Computed properties of Cs2Cu2HfSe4 (P1)

Cs2Cu2HfSe4 was derived from Cs2Ag2HfSe4 (C222; itself a constructed crystal) by replacing Ag by Cu, then rearranging the Cu and Hf atoms into a pattern of space group P1.

Method
VASP relaxed the cell in HSE06, with PBE PAW potentials (Cu, Se, Cs_sv, Hf_pv), a 500 eV cutoff, Gaussian smearing of 0.02 eV, 25% exact exchange screened at 0.2 1/Å, and energies, forces and stresses corrected to twice the k-points along each axis by r2SCAN's change. A copy was also relaxed with r2SCAN (VASP).

Computing times, on virtual CPUs of a shared Intel Xeon server
Method | k-points | One run
HSE06 (VASP) | 2×2×2 | 15 min on 16 CPUs
r2SCAN (VASP) | 3×3×3 | 9.8 min on 16 CPUs
SCAN+rVV10 (VASP) | 3×3×3 | 15 min on 8 CPUs
One run is the wall time to compute the 18-atom cell from scratch, at fixed geometry with those k-points, plus any analysis of its bands, orbitals and charges, which differs between methods. Semilocal runs correct the energies, forces and stresses of HSE06 (VASP) for a coarse k-mesh, and a single run's time leaves them out.

An atom moved by 0.9 Å as the cell relaxed, so its bonds may not be those that it was built with. The HSE06 k-mesh is coarse, which can put its gap about 0.1 eV off.

Properties
Method | Band gap (eV) | Formation energy (eV/atom) | Volume per atom (Å³)
HSE06 | 1.82 | −1.060 | 31.15
r2SCAN | 0.93 | −1.066 | 30.17

In HSE06 the gap is indirect; the valence edge is mainly Cu d and Se p.

Stability
At 0 K, the machine-learned potential MACE-MPA-0+D3(BJ) finds no imaginary vibration at the zone centre. In HSE06 another ordering, of space group P2, lies 106 meV/atom lower.

Structure
The crystal is triclinic (P1). Its primitive cell in fractional coordinates:
a, b, c = 7.873, 8.344, 9.467 Å; α, β, γ = 90.01°, 110.23°, 74.91°
Se 0.104 0.7236 0.0665
Se 0.1999 0.2022 0.5788
Se 0.7813 0.5598 0.2508
Se 0.7908 0.0573 0.6765
Se 0.7907 0.5462 0.6772
Se 0.7937 0.049 0.2534
Se 0.2182 0.1959 0.0124
Se 0.2026 0.6982 0.5591
Cu 0.0605 0.9826 0.9357
Cu 0.0605 0.4862 0.9366
Cu 0.0072 0.2491 0.7492
Cu 0.9813 0.7539 0.276
Hf 0.9823 0.5055 0.5163
Hf 0.9876 0.0014 0.5192
Cs 0.5958 0.3452 0.9204
Cs 0.4275 0.8988 0.3322
Cs 0.4306 0.3888 0.3365
Cs 0.5857 0.8565 0.9032